Relaxed crystal structures

KBeP (Pnma), relaxed in r2SCAN+rVV10:
{"group": "Pnma", "cell": {"a": 5.935, "b": 3.705, "c": 12.129}, "sites": [["K", "4c", 0.0969, 0.25, 0.1614], ["Be", "4c", 0.068, 0.25, 0.4654], ["P", "4c", 0.3563, 0.25, 0.8909]]}

NaBeP (P-6m2), relaxed in r2SCAN+rVV10:
{"group": "P-6m2", "cell": {"a": 3.662, "c": 4.438}, "sites": [["Na", "1a", 0, 0, 0], ["Be", "1f", "2/3", "1/3", 0.5], ["P", "1d", "1/3", "2/3", 0.5]]}

RbBeP (Pnma), relaxed in r2SCAN+rVV10:
{"group": "Pnma", "cell": {"a": 6.193, "b": 3.727, "c": 12.596}, "sites": [["Rb", "4c", 0.0931, 0.25, 0.1613], ["Be", "4c", 0.0624, 0.25, 0.4653], ["P", "4c", 0.3662, 0.25, 0.8938]]}
